Relaxed surfaces of BaRhAs (P63/mmc)

Miller indices refer to the conventional cell with roughly a = 4.2 Å, c = 9.6 Å. A slab's termination, or an adsorbate's site, needn't be the most stable one. Unless it was free, the lattice is the bulk crystal's, which may come from another functional.

A (10-12) slab with Ba4 beyond the crystal's formula (8 As, 12 Ba and 8 Rh atoms), relaxed in r2SCAN+rVV10:
28
Lattice="4.2204 0 0 0 12.1596 0 0 0 33.3247" pbc="T T F"
Ba 0 5.052 8.075
As 2.11 5.544 10.299
Ba 2.11 2.328 10.822
Ba 0 8.113 10.996
Rh 0 4.666 11.308
As 0 2.967 13.197
Rh 2.11 8.965 13.378
Ba 2.11 5.604 13.744
Ba 0 11.782 13.808
Rh 2.11 2.143 14.139
As 0 8.297 14.241
As 2.11 0.74 16.172
Rh 0 6.811 16.176
Ba 0 3.371 16.662
Ba 2.11 9.45 16.662
Rh 0 12.09 17.149
As 2.11 6.002 17.152
As 0 10.604 19.084
Rh 2.11 4.598 19.186
Ba 0 7.119 19.517
Ba 2.11 1.138 19.58
Rh 2.11 9.936 19.947
As 0 3.774 20.128
Rh 0 2.075 22.017
Ba 0 10.788 22.328
Ba 2.11 4.414 22.503
As 2.11 1.197 23.025
Ba 0 1.689 25.249

A (10-12) slab with Ba2 beyond the crystal's formula (8 As, 10 Ba and 8 Rh atoms), relaxed in r2SCAN+rVV10:
26
Lattice="4.2204 0 0 0 12.1596 0 0 0 28.4567" pbc="T T F"
As 2.11 5.514 8.118
Ba 2.11 2.329 8.294
Ba 0 7.959 8.505
Rh 0 4.546 8.818
As 0 2.973 10.748
Rh 2.11 8.955 10.946
Ba 0 11.749 11.324
Ba 2.11 5.593 11.421
Rh 2.11 2.143 11.657
As 0 8.277 11.8
As 2.11 0.749 13.681
Rh 0 6.838 13.787
Ba 0 3.371 14.228
Ba 2.11 9.45 14.228
Rh 0 12.063 14.669
As 2.11 5.992 14.776
As 0 10.624 16.657
Rh 2.11 4.598 16.8
Ba 2.11 1.148 17.036
Ba 0 7.152 17.133
Rh 2.11 9.946 17.51
As 0 3.768 17.709
Rh 0 2.195 19.639
Ba 0 10.942 19.952
Ba 2.11 4.412 20.162
As 2.11 1.228 20.339

A (10-12) slab with Ba8 beyond the crystal's formula (14 As, 22 Ba and 14 Rh atoms), relaxed in r2SCAN+rVV10:
50
Lattice="4.2204 0 0 0 24.3193 0 0 0 30.4039" pbc="T T F"
Ba 2.11 19.68 7.966
Ba 0 1.087 8.221
Ba 2.11 6.403 8.312
As 0 19.746 10.235
As 0 7.623 10.344
Rh 2.11 1.231 10.37
Ba 0 16.602 10.791
Ba 2.11 10.155 10.86
Ba 2.11 22.378 11.015
Ba 0 4.088 11.062
Rh 2.11 6.639 11.233
Rh 2.11 18.921 11.247
As 0 0.673 11.403
As 2.11 17.321 13.193
As 2.11 5.15 13.314
Rh 0 11.122 13.257
Rh 0 23.463 13.308
Ba 0 7.756 13.72
Ba 2.11 13.927 13.736
Ba 2.11 1.752 13.85
Ba 0 19.975 13.76
As 2.11 10.447 14.115
Rh 0 16.486 14.095
Rh 0 4.328 14.317
As 2.11 22.619 14.305
Rh 2.11 9.005 16.086
As 0 15.033 16.099
As 0 2.886 16.289
Rh 2.11 21.166 16.309
Ba 0 11.581 16.554
Ba 2.11 17.678 16.644
Ba 2.11 5.577 16.684
Ba 0 23.726 16.668
Rh 2.11 2.211 17.147
As 0 8.183 17.09
Rh 2.11 14.189 17.096
As 0 20.332 17.211
As 2.11 12.66 19.001
Rh 0 6.694 19.17
Rh 0 18.732 19.156
Ba 2.11 9.245 19.342
Ba 0 15.275 19.389
Ba 0 3.178 19.544
Ba 2.11 21.051 19.613
Rh 0 12.102 20.034
As 2.11 5.71 20.06
As 2.11 17.907 20.169
Ba 0 6.93 22.092
Ba 2.11 12.246 22.183
Ba 0 17.972 22.438

A (10-12) slab (10 As, 10 Ba and 10 Rh atoms), relaxed in r2SCAN+rVV10:
30
Lattice="4.2204 0 0 0 12.1596 0 0 0 28.4567" pbc="T T F"
Rh 2.11 1.257 8.136
As 0 7.365 8.086
Ba 0 3.975 8.284
Ba 2.11 10.042 8.355
Rh 2.11 6.524 8.808
As 0 0.504 8.86
As 2.11 5.079 10.774
Rh 0 11.154 10.76
Ba 2.11 1.68 11.299
Ba 0 7.753 11.365
Rh 0 4.349 11.767
As 2.11 10.427 11.793
As 0 2.909 13.727
Rh 2.11 8.974 13.765
Ba 2.11 5.568 14.228
Ba 0 11.648 14.228
Rh 2.11 2.162 14.692
As 0 8.226 14.73
As 2.11 0.709 16.664
Rh 0 6.787 16.69
Ba 0 3.383 17.092
Ba 2.11 9.456 17.157
As 2.11 6.057 17.683
Rh 0 12.142 17.697
Rh 2.11 4.612 19.648
As 0 10.632 19.597
Ba 2.11 1.093 20.102
Ba 0 7.161 20.173
Rh 2.11 9.879 20.321
As 0 3.771 20.371

A (10-12) slab with Ba2 beyond the crystal's formula (14 As, 16 Ba and 14 Rh atoms), relaxed in r2SCAN+rVV10:
44
Lattice="4.2204 0 0 0 24.3193 0 0 0 25.5359" pbc="T T F"
As 0 7.43 8.093
As 0 19.758 8.117
Rh 2.11 1.324 8.18
Ba 0 4.036 8.294
Ba 0 16.586 8.296
Ba 2.11 22.33 8.394
Ba 2.11 9.942 8.469
Rh 2.11 6.593 8.792
Rh 2.11 18.816 8.788
As 0 0.596 8.932
As 2.11 5.097 10.73
As 2.11 17.273 10.735
Rh 0 23.398 10.836
Rh 0 11.045 10.864
Ba 2.11 1.744 11.348
Ba 2.11 13.888 11.339
Ba 0 7.723 11.399
Ba 0 19.953 11.403
As 2.11 10.398 11.74
Rh 0 16.412 11.651
Rh 0 4.347 11.799
As 2.11 22.598 11.824
Rh 2.11 8.986 13.737
As 0 15.054 13.712
As 0 2.935 13.796
Rh 2.11 21.241 13.885
Ba 2.11 5.61 14.137
Ba 2.11 17.7 14.133
Ba 0 11.589 14.187
Ba 0 23.764 14.197
Rh 2.11 2.288 14.672
Rh 2.11 14.254 14.7
As 0 8.236 14.806
As 0 20.379 14.801
As 2.11 12.737 16.604
Rh 0 6.74 16.744
Rh 0 18.836 16.748
Ba 0 3.391 17.067
Ba 0 15.322 17.142
Ba 2.11 9.297 17.242
Ba 2.11 21.066 17.24
As 2.11 5.903 17.443
Rh 0 12.009 17.356
As 2.11 17.894 17.419

A (10-12) slab with Ba2 beyond the crystal's formula (16 As, 18 Ba and 16 Rh atoms), relaxed in r2SCAN+rVV10:
50
Lattice="4.2204 0 0 0 24.3193 0 0 0 28.4567" pbc="T T F"
Rh 2.11 1.488 8.051
As 0 7.549 8.136
Ba 0 4.183 8.257
Ba 2.11 22.765 8.375
Ba 2.11 10.01 8.547
As 0 0.84 8.863
Rh 2.11 6.67 8.889
Rh 0 23.355 10.535
As 2.11 5.136 10.773
As 2.11 17.306 10.948
Rh 0 11.112 10.956
Ba 2.11 13.956 11.229
Ba 2.11 1.746 11.319
Ba 0 7.808 11.445
Ba 0 19.926 11.401
Rh 0 4.439 11.727
Rh 0 16.484 11.729
As 2.11 22.528 11.661
As 2.11 10.556 11.86
As 0 2.947 13.683
As 0 15.022 13.694
Rh 2.11 21.138 13.727
Rh 2.11 9.053 13.772
Ba 0 23.759 14.09
Ba 2.11 5.568 14.228
Ba 2.11 17.728 14.228
Ba 0 11.696 14.367
Rh 2.11 2.082 14.685
Rh 2.11 14.317 14.73
As 0 8.189 14.774
As 0 20.433 14.763
As 2.11 0.58 16.596
Rh 0 6.696 16.729
Rh 0 18.971 16.728
As 2.11 12.927 16.796
Ba 0 3.328 17.012
Ba 2.11 9.389 17.138
Ba 0 15.529 17.056
Ba 2.11 21.499 17.228
Rh 0 0.024 17.5
As 2.11 18.149 17.509
As 2.11 6 17.684
Rh 0 12.1 17.922
Rh 2.11 4.466 19.568
As 0 10.296 19.594
Ba 2.11 1.126 19.91
Ba 2.11 12.69 20.082
Ba 0 6.953 20.2
As 0 3.587 20.321
Rh 2.11 9.648 20.406

A (10-12) slab with As2Ba4 beyond the crystal's formula (16 As, 18 Ba and 14 Rh atoms), relaxed in r2SCAN+rVV10:
48
Lattice="4.2204 0 0 0 24.3193 0 0 0 28.4567" pbc="T T F"
As 2.11 5.303 8.106
Ba 0 20.857 8.331
Ba 2.11 1.966 8.428
Ba 0 7.779 8.53
Rh 0 4.424 8.829
As 2.11 23.008 8.993
Rh 2.11 21.165 10.695
As 0 2.967 10.792
Rh 2.11 8.898 10.926
As 0 15.086 10.962
Ba 0 11.749 11.226
Ba 2.11 17.686 11.339
Ba 0 23.888 11.334
Ba 2.11 5.609 11.424
As 0 20.279 11.614
Rh 2.11 14.254 11.743
Rh 2.11 2.258 11.776
As 0 8.362 11.846
As 2.11 0.743 13.715
As 2.11 12.818 13.724
Rh 0 18.96 13.722
Rh 0 6.86 13.759
Ba 2.11 21.566 14.095
Ba 0 3.371 14.228
Ba 0 15.53 14.228
Ba 2.11 9.495 14.362
As 2.11 5.998 14.742
Rh 0 12.101 14.735
As 2.11 18.243 14.733
Rh 0 24.2 14.698
As 0 22.698 16.611
Rh 2.11 4.483 16.68
Rh 2.11 16.807 16.714
As 0 10.782 16.843
Ba 2.11 1.132 17.032
Ba 0 7.173 17.122
Ba 2.11 13.374 17.117
Ba 0 19.311 17.231
As 0 15.975 17.494
Rh 2.11 22.162 17.531
As 0 3.774 17.665
Rh 2.11 9.896 17.761
As 2.11 8.052 19.464
Rh 0 2.317 19.628
Ba 0 23.282 19.926
Ba 2.11 4.776 20.028
Ba 0 10.204 20.126
As 2.11 1.438 20.351

A (10-12) slab with As2Ba4 beyond the crystal's formula (14 As, 16 Ba and 12 Rh atoms), relaxed in r2SCAN+rVV10:
42
Lattice="4.2204 0 0 0 24.3193 0 0 0 25.5359" pbc="T T F"
As 2.11 5.051 8.053
Ba 2.11 14.563 8.175
As 2.11 17.739 8.153
Ba 0 7.576 8.34
Ba 2.11 1.712 8.543
Ba 0 20.36 8.523
Rh 0 4.235 8.758
Rh 0 16.764 8.764
As 2.11 22.743 9.28
Rh 2.11 8.807 10.7
As 0 15.129 10.656
As 0 2.844 10.79
Ba 0 11.673 11.146
Rh 2.11 21.168 11.13
Ba 2.11 5.48 11.359
Ba 2.11 17.759 11.429
Rh 2.11 14.214 11.506
Ba 0 23.866 11.531
As 0 8.168 11.573
Rh 2.11 2.148 11.934
As 0 20.361 11.961
Rh 0 6.79 13.602
As 2.11 12.897 13.575
As 2.11 0.771 13.962
Ba 2.11 9.392 14.005
Rh 0 19.044 14.03
Ba 0 15.499 14.107
Ba 0 3.458 14.177
Rh 0 12.09 14.406
Ba 2.11 21.585 14.39
As 2.11 6.094 14.746
Rh 0 0.131 14.836
As 2.11 18.129 14.88
As 0 10.515 16.256
Rh 2.11 4.703 16.778
Rh 2.11 16.494 16.772
Ba 0 7.226 16.993
Ba 2.11 12.898 17.013
Ba 2.11 1.363 17.196
As 0 15.519 17.383
Ba 0 18.695 17.361
As 0 3.888 17.483

A (10-12) slab with As2Ba2 beyond the crystal's formula (16 As, 16 Ba and 14 Rh atoms), relaxed in r2SCAN+rVV10:
46
Lattice="4.2204 0 0 0 24.3193 0 0 0 25.5359" pbc="T T F"
Rh 2.11 1.261 8.077
As 0 7.448 8.097
As 0 19.414 8.07
Ba 0 4.011 8.229
Ba 2.11 22.12 8.284
Ba 2.11 10.237 8.434
Ba 0 16.063 8.478
As 0 0.469 8.751
Rh 2.11 6.606 8.788
Rh 2.11 18.585 8.79
As 0 12.684 9.144
Rh 0 23.274 10.646
As 2.11 5.093 10.708
As 2.11 17.163 10.782
Rh 0 11.119 10.987
Ba 2.11 1.666 11.202
Ba 0 19.864 11.344
Ba 0 7.745 11.374
Ba 2.11 13.844 11.451
Rh 0 4.327 11.679
As 2.11 22.533 11.658
Rh 0 16.494 11.849
As 2.11 10.379 11.852
As 0 2.954 13.684
Rh 2.11 21.158 13.687
Rh 2.11 9.006 13.857
As 0 15.12 13.878
Ba 0 23.808 14.085
Ba 2.11 5.588 14.162
Ba 2.11 17.788 14.192
Ba 0 11.667 14.334
Rh 2.11 2.214 14.549
As 0 8.24 14.828
As 0 20.49 14.754
Rh 2.11 14.378 14.89
As 2.11 0.649 16.392
Rh 0 6.727 16.748
Rh 0 19.067 16.746
As 2.11 12.864 16.785
Ba 0 3.096 17.102
Ba 2.11 21.59 17.058
Ba 2.11 9.322 17.306
Ba 0 15.532 17.252
As 2.11 5.885 17.439
Rh 0 12.072 17.459
As 2.11 18.238 17.466

A (10-12) slab with As2Ba2 beyond the crystal's formula (10 As, 10 Ba and 8 Rh atoms), relaxed in r2SCAN+rVV10:
28
Lattice="4.2204 0 0 0 12.1596 0 0 0 28.4567" pbc="T T F"
As 2.11 5.202 8.063
Ba 2.11 1.838 8.433
Ba 0 8.024 8.359
Rh 0 4.359 8.755
As 2.11 10.498 9.003
As 0 2.907 10.745
Rh 2.11 8.956 10.873
Ba 2.11 5.556 11.336
Ba 0 11.674 11.282
Rh 2.11 2.188 11.801
As 0 8.226 11.772
As 2.11 0.718 13.738
Rh 0 6.804 13.751
Ba 0 3.371 14.228
Ba 2.11 9.45 14.228
As 2.11 6.024 14.719
Rh 0 12.097 14.706
Rh 2.11 4.553 16.656
As 0 10.675 16.685
Ba 2.11 1.185 17.12
Ba 0 7.227 17.175
Rh 2.11 9.945 17.583
As 0 3.835 17.712
As 2.11 8.403 19.454
Rh 0 2.383 19.701
Ba 2.11 4.903 20.024
Ba 0 10.877 20.098
As 2.11 1.539 20.394

A (10-12) slab with As4Ba6 beyond the crystal's formula (18 As, 20 Ba and 14 Rh atoms), relaxed in r2SCAN+rVV10:
52
Lattice="4.2204 0 0 0 24.3193 0 0 0 30.4039" pbc="T T F"
Ba 0 1.042 7.854
Ba 2.11 6.331 8.25
As 2.11 3.197 8.538
Rh 2.11 1.306 10.185
As 0 7.504 10.337
As 0 19.383 10.459
Ba 2.11 22.064 10.77
Ba 0 4.026 10.905
Ba 2.11 10.342 10.882
Ba 0 16.07 10.921
As 0 0.38 11.098
Rh 2.11 18.568 11.182
Rh 2.11 6.75 11.382
As 0 12.74 11.535
Rh 0 23.27 13.132
As 2.11 17.224 13.235
As 2.11 5.161 13.287
Rh 0 11.201 13.415
Ba 2.11 1.631 13.547
Ba 0 7.86 13.717
Ba 0 19.867 13.769
Ba 2.11 13.885 13.858
As 2.11 22.533 14.086
Rh 0 4.42 14.214
Rh 0 16.489 14.302
As 2.11 10.543 14.384
As 0 2.79 16.02
Rh 2.11 21.164 16.102
Rh 2.11 8.913 16.19
As 0 15.12 16.318
Ba 0 23.767 16.546
Ba 2.11 17.785 16.635
Ba 2.11 5.473 16.686
Ba 0 11.702 16.857
Rh 2.11 2.132 16.989
As 0 8.172 17.117
As 0 20.428 17.169
Rh 2.11 14.382 17.272
As 2.11 0.593 18.869
Rh 0 6.583 19.022
Rh 0 19.084 19.222
As 2.11 12.953 19.306
Ba 0 2.991 19.522
Ba 2.11 9.307 19.499
Ba 2.11 21.583 19.483
Ba 0 15.588 19.634
As 2.11 18.269 19.945
As 2.11 5.829 20.067
Rh 0 12.027 20.219
As 0 10.136 21.866
Ba 0 7.002 22.154
Ba 2.11 12.291 22.55

A (10-12) slab with As2Ba4 beyond the crystal's formula (10 As, 12 Ba and 8 Rh atoms), relaxed in r2SCAN+rVV10:
30
Lattice="4.2204 0 0 0 12.1596 0 0 0 30.4039" pbc="T T F"
Ba 0 0.912 7.879
Ba 2.11 6.247 8.16
As 2.11 3.095 8.531
Rh 2.11 1.289 10.259
As 0 7.312 10.309
Ba 2.11 10.019 10.837
Ba 0 3.966 10.915
As 0 0.454 11.219
Rh 2.11 6.635 11.404
Rh 0 11.167 13.226
As 2.11 5.112 13.334
Ba 2.11 1.672 13.685
Ba 0 7.795 13.707
As 2.11 10.496 14.245
Rh 0 4.378 14.278
Rh 2.11 8.955 16.126
As 0 2.837 16.159
Ba 2.11 5.538 16.697
Ba 0 11.661 16.719
As 0 8.221 17.07
Rh 2.11 2.166 17.178
Rh 0 6.698 18.999
As 2.11 0.719 19.185
Ba 2.11 9.367 19.489
Ba 0 3.314 19.567
As 2.11 6.021 20.095
Rh 0 12.044 20.145
As 0 10.238 21.872
Ba 0 7.086 22.243
Ba 2.11 0.261 22.525

A (10-12) slab with As4Ba8 beyond the crystal's formula (14 As, 18 Ba and 10 Rh atoms), relaxed in r2SCAN+rVV10:
42
Lattice="4.2204 0 0 0 24.3193 0 0 0 27.4831" pbc="T T F"
Ba 0 0.853 7.842
Ba 2.11 19.372 7.967
Ba 2.11 6.223 8.272
As 2.11 3.07 8.483
Rh 2.11 1.276 10.214
As 0 19.381 10.237
As 0 7.517 10.338
Ba 2.11 10.307 10.839
Ba 0 3.954 10.865
Ba 2.11 22.178 10.882
Ba 0 16.138 10.999
As 0 0.452 11.176
Rh 2.11 6.682 11.315
Rh 2.11 18.687 11.278
As 0 12.748 11.561
As 2.11 5.102 13.239
Rh 0 23.284 13.164
Rh 0 11.117 13.35
As 2.11 17.245 13.293
Ba 2.11 1.654 13.607
Ba 0 7.765 13.742
Ba 0 19.925 13.742
Ba 2.11 13.876 13.876
Rh 0 4.413 14.133
As 2.11 10.428 14.245
As 2.11 22.605 14.191
Rh 0 16.566 14.319
As 0 2.783 15.922
Rh 2.11 8.849 16.168
Rh 2.11 21.163 16.205
As 0 15.079 16.307
Ba 0 23.711 16.484
Ba 2.11 5.223 16.644
Ba 0 11.577 16.619
Ba 2.11 17.672 16.601
As 0 8.013 17.145
As 0 20.468 17.246
Rh 2.11 14.254 17.269
As 2.11 12.46 19.001
Ba 2.11 9.307 19.211
Ba 2.11 20.477 19.516
Ba 0 14.678 19.641
